Relaxed structures from a DFT study of NH3 adsorbed on Mo(110) precovered with 4.5 N(CH3)2 per nm²

They can include metastable forms and reference structures, such as a clean host or a free molecule. Learned potentials proposed many of the starting structures, and made any amorphous part.

A slab (C10H33Mo64N6), relaxed in rev-vdW-DF2 with the first 32 atoms held:
113
Lattice="10.9074 0 0 -3.6358 10.2836 0 0 0 22.5" pbc="T T F"
Mo 0 0 6
Mo 2.727 0 6
Mo 5.454 0 6
Mo 8.181 0 6
Mo -0.909 2.571 6
Mo 1.818 2.571 6
Mo 4.545 2.571 6
Mo 7.272 2.571 6
Mo -1.818 5.142 6
Mo 0.909 5.142 6
Mo 3.636 5.142 6
Mo 6.363 5.142 6
Mo -2.727 7.713 6
Mo 0 7.713 6
Mo 2.727 7.713 6
Mo 5.454 7.713 6
Mo 0.909 1.285 8.226
Mo 3.636 1.285 8.226
Mo 6.363 1.285 8.226
Mo 9.089 1.285 8.226
Mo 0 3.856 8.226
Mo 2.727 3.856 8.226
Mo 5.454 3.856 8.226
Mo 8.181 3.856 8.226
Mo -0.909 6.427 8.226
Mo 1.818 6.427 8.226
Mo 4.545 6.427 8.226
Mo 7.272 6.427 8.226
Mo -1.818 8.998 8.226
Mo 0.909 8.998 8.226
Mo 3.636 8.998 8.226
Mo 6.363 8.998 8.226
Mo 9.99 2.588 10.445
Mo 8.162 7.721 10.438
Mo -3.621 10.272 10.439
Mo 4.566 10.275 10.448
Mo 1.795 2.586 10.454
Mo 4.519 2.586 10.463
Mo 7.242 2.598 10.485
Mo -1.788 5.124 10.462
Mo 0.925 5.135 10.454
Mo 3.667 5.113 10.486
Mo 6.385 5.125 10.453
Mo -0.016 7.734 10.48
Mo 2.692 7.749 10.485
Mo 5.419 7.742 10.471
Mo 1.854 10.246 10.493
Mo -0.883 10.256 10.467
Mo 0.91 1.286 12.515
Mo 3.662 1.276 12.527
Mo 6.356 1.266 12.541
Mo 9.077 1.288 12.532
Mo -0.888 6.406 12.518
Mo 4.545 6.446 12.529
Mo 7.245 6.433 12.517
Mo 1.841 6.434 12.555
Mo 0.017 3.846 12.724
Mo 8.18 3.809 12.664
Mo 2.741 3.913 12.678
Mo -1.868 9.02 12.66
Mo 6.379 8.966 12.673
Mo 5.474 3.86 12.9
Mo 0.831 9.012 12.935
Mo 3.643 9.015 12.939
N 3.92 3.725 14.521
N 7.061 4.047 14.525
N 5.308 9.271 14.533
H 8.914 1.164 14.619
N -0.875 8.84 14.555
N 2.219 8.836 14.612
H 3.917 1.588 14.707
H 7.189 6.208 14.657
H -0.56 6.72 14.73
H 2.029 6.7 14.784
H 2.13 0.538 14.979
N 0.021 3.818 15.03
H 4.042 5.772 14.998
H 5.803 0.605 15.092
H 7.022 2.01 15.069
C 9.18 0.259 15.219
H 5.338 7.252 15.152
C 3.758 2.507 15.308
C 7.25 5.284 15.274
C -1.002 7.58 15.29
H 0.115 2.855 15.367
H -0.857 4.201 15.399
H 0.802 4.371 15.398
C 2.217 7.604 15.402
H 10.238 0.353 15.531
C 7.177 2.989 15.531
C 3.85 4.813 15.493
H -2.061 7.369 15.512
C -1.356 9.865 15.496
C 5.556 8.246 15.555
C 2.186 9.918 15.601
H 2.748 2.457 15.763
H 8.242 5.297 15.772
H 3.177 7.448 15.918
H 6.615 8.26 15.885
H -2.331 9.559 15.923
H 8.182 2.989 16.008
H 2.849 4.871 15.978
H 8.547 0.36 16.125
H 4.498 2.446 16.132
H 6.488 5.412 16.068
H 1.432 7.637 16.177
H 1.287 9.846 16.24
H 6.44 3.132 16.347
H 4.587 4.667 16.308
H -0.465 7.612 16.26
H 3.067 9.873 16.268
H -0.66 10.012 16.348
H 4.934 8.426 16.457

A slab (C10H33Mo64N6), relaxed in rev-vdW-DF2 with the first 32 atoms held:
113
Lattice="10.9074 0 0 -3.6358 10.2836 0 0 0 22.5" pbc="T T F"
Mo 0 0 6
Mo 2.727 0 6
Mo 5.454 0 6
Mo 8.181 0 6
Mo -0.909 2.571 6
Mo 1.818 2.571 6
Mo 4.545 2.571 6
Mo 7.272 2.571 6
Mo -1.818 5.142 6
Mo 0.909 5.142 6
Mo 3.636 5.142 6
Mo 6.363 5.142 6
Mo -2.727 7.713 6
Mo 0 7.713 6
Mo 2.727 7.713 6
Mo 5.454 7.713 6
Mo 0.909 1.285 8.226
Mo 3.636 1.285 8.226
Mo 6.363 1.285 8.226
Mo 9.089 1.285 8.226
Mo 0 3.856 8.226
Mo 2.727 3.856 8.226
Mo 5.454 3.856 8.226
Mo 8.181 3.856 8.226
Mo -0.909 6.427 8.226
Mo 1.818 6.427 8.226
Mo 4.545 6.427 8.226
Mo 7.272 6.427 8.226
Mo -1.818 8.998 8.226
Mo 0.909 8.998 8.226
Mo 3.636 8.998 8.226
Mo 6.363 8.998 8.226
Mo -0.916 2.588 10.439
Mo 5.426 7.712 10.427
Mo 4.568 10.272 10.439
Mo 1.794 2.579 10.452
Mo 4.523 2.585 10.466
Mo 7.246 2.6 10.471
Mo -1.791 5.135 10.452
Mo 0.927 5.135 10.453
Mo 3.664 5.103 10.477
Mo 6.388 5.121 10.47
Mo 2.699 7.742 10.47
Mo 8.159 7.738 10.491
Mo -0.031 7.752 10.489
Mo -0.884 10.244 10.511
Mo -3.621 10.252 10.47
Mo 1.84 10.271 10.452
Mo 0.916 1.301 12.519
Mo 3.639 1.255 12.545
Mo 6.341 1.267 12.521
Mo 9.062 1.309 12.522
Mo -0.908 6.439 12.533
Mo 1.837 6.409 12.526
Mo 7.248 6.441 12.525
Mo 4.56 6.457 12.529
Mo 8.188 3.832 12.655
Mo 0.005 3.865 12.69
Mo 2.766 3.91 12.674
Mo 3.648 8.942 12.678
Mo 6.363 9.08 12.694
Mo 5.493 3.797 12.89
Mo -1.876 8.993 12.934
Mo 0.884 8.998 12.932
N 3.949 3.814 14.521
N 7.131 3.907 14.542
N 2.482 9.078 14.512
H 0.743 1.24 14.625
H -0.255 6.474 14.559
N -0.527 8.611 14.615
N 7.44 9.434 14.566
H 6.11 0.916 14.725
H 6.558 5.93 14.706
H 4.016 1.703 14.761
H 4.146 5.884 14.944
H 7.879 1.977 14.987
N -0.001 3.893 15.007
H 2.314 7.021 14.973
C 0.102 0.486 15.155
H 9.969 0.876 15.206
C 6.345 -0.001 15.303
H 2.843 0.298 15.331
H 0.909 4.223 15.347
C 7.067 5.145 15.304
C -0.566 7.295 15.257
H 7.223 7.481 15.316
C 3.839 2.62 15.354
H -0.188 2.973 15.414
H -0.726 4.53 15.351
C 3.847 4.946 15.439
C 2.63 7.962 15.448
C 7.558 2.889 15.507
H 7.394 0.051 15.649
H 8.077 5.488 15.607
C 7.055 8.505 15.637
H -1.56 7.082 15.685
C -0.618 9.576 15.719
H 2.839 2.544 15.833
H 2.809 5.083 15.815
H 3.683 7.847 15.774
H 5.981 8.617 15.892
H 8.417 3.259 16.106
H 0.173 7.221 16.079
H 5.692 0.045 16.2
H 0.512 0.489 16.189
H 4.6 2.614 16.163
H 6.756 2.64 16.232
H 6.471 5.036 16.232
H 4.49 4.798 16.329
H 0.305 9.573 16.324
H 2.019 8.126 16.359
H -1.444 9.315 16.402
H 7.631 8.684 16.568

A slab (C10H30Mo64N5), relaxed in rev-vdW-DF2 with the first 32 atoms held:
109
Lattice="10.9074 0 0 -3.6358 10.2836 0 0 0 22.5" pbc="T T F"
Mo 0 0 6
Mo 2.727 0 6
Mo 5.454 0 6
Mo 8.181 0 6
Mo -0.909 2.571 6
Mo 1.818 2.571 6
Mo 4.545 2.571 6
Mo 7.272 2.571 6
Mo -1.818 5.142 6
Mo 0.909 5.142 6
Mo 3.636 5.142 6
Mo 6.363 5.142 6
Mo -2.727 7.713 6
Mo 0 7.713 6
Mo 2.727 7.713 6
Mo 5.454 7.713 6
Mo 0.909 1.285 8.226
Mo 3.636 1.285 8.226
Mo 6.363 1.285 8.226
Mo 9.089 1.285 8.226
Mo 0 3.856 8.226
Mo 2.727 3.856 8.226
Mo 5.454 3.856 8.226
Mo 8.181 3.856 8.226
Mo -0.909 6.427 8.226
Mo 1.818 6.427 8.226
Mo 4.545 6.427 8.226
Mo 7.272 6.427 8.226
Mo -1.818 8.998 8.226
Mo 0.909 8.998 8.226
Mo 3.636 8.998 8.226
Mo 6.363 8.998 8.226
Mo -0.915 2.589 10.447
Mo 1.809 2.575 10.447
Mo 8.162 7.723 10.441
Mo -3.621 10.275 10.437
Mo 4.566 10.273 10.446
Mo 4.521 2.587 10.467
Mo 7.245 2.598 10.481
Mo -1.802 5.133 10.452
Mo 0.922 5.13 10.455
Mo 3.664 5.111 10.482
Mo 6.382 5.125 10.457
Mo -0.016 7.73 10.477
Mo 2.692 7.749 10.483
Mo 5.419 7.742 10.47
Mo 1.854 10.246 10.491
Mo -0.882 10.255 10.472
Mo 0.915 1.308 12.535
Mo 3.662 1.276 12.532
Mo 6.363 1.266 12.54
Mo 9.082 1.304 12.528
Mo -0.891 6.392 12.536
Mo 4.536 6.445 12.531
Mo 7.243 6.432 12.519
Mo 0.02 3.852 12.61
Mo 1.834 6.414 12.552
Mo 8.197 3.816 12.682
Mo 2.723 3.904 12.702
Mo -1.868 9.019 12.655
Mo 6.38 8.967 12.671
Mo 5.473 3.859 12.897
Mo 0.834 9.01 12.931
Mo 3.646 9.011 12.936
N 3.929 3.718 14.508
N 7.051 4.052 14.507
N -0.864 8.808 14.537
N 5.311 9.267 14.527
H 8.989 1.166 14.623
H 7.146 6.217 14.643
N 2.223 8.85 14.605
H 3.947 1.58 14.7
H -0.571 6.665 14.71
H 1.974 6.721 14.812
H 2.174 0.513 14.998
H 4.007 5.77 14.979
H 5.853 0.627 15.06
H 7.075 2.013 15.052
H 5.305 7.245 15.147
C 9.207 0.249 15.22
C 3.773 2.499 15.299
C 7.242 5.291 15.257
C -1.004 7.539 15.257
C 2.202 7.626 15.411
H 10.261 0.319 15.545
C 7.221 2.995 15.511
C 3.814 4.811 15.476
H -2.063 7.344 15.481
C 5.544 8.236 15.547
C -1.332 9.826 15.494
C 2.209 9.945 15.579
H 2.76 2.447 15.74
H 8.245 5.305 15.721
H 8.241 3.025 15.945
H 2.798 4.848 15.918
H 3.164 7.454 15.916
H 6.604 8.231 15.875
H -2.315 9.53 15.91
H 8.564 0.365 16.116
H 4.514 2.449 16.122
H 6.487 5.408 16.06
H -0.463 7.553 16.224
H 1.429 7.693 16.195
H 1.305 9.905 16.213
H 6.5 3.121 16.343
H 4.537 4.68 16.305
H 3.084 9.888 16.252
H -0.639 9.941 16.352
H 4.929 8.428 16.45
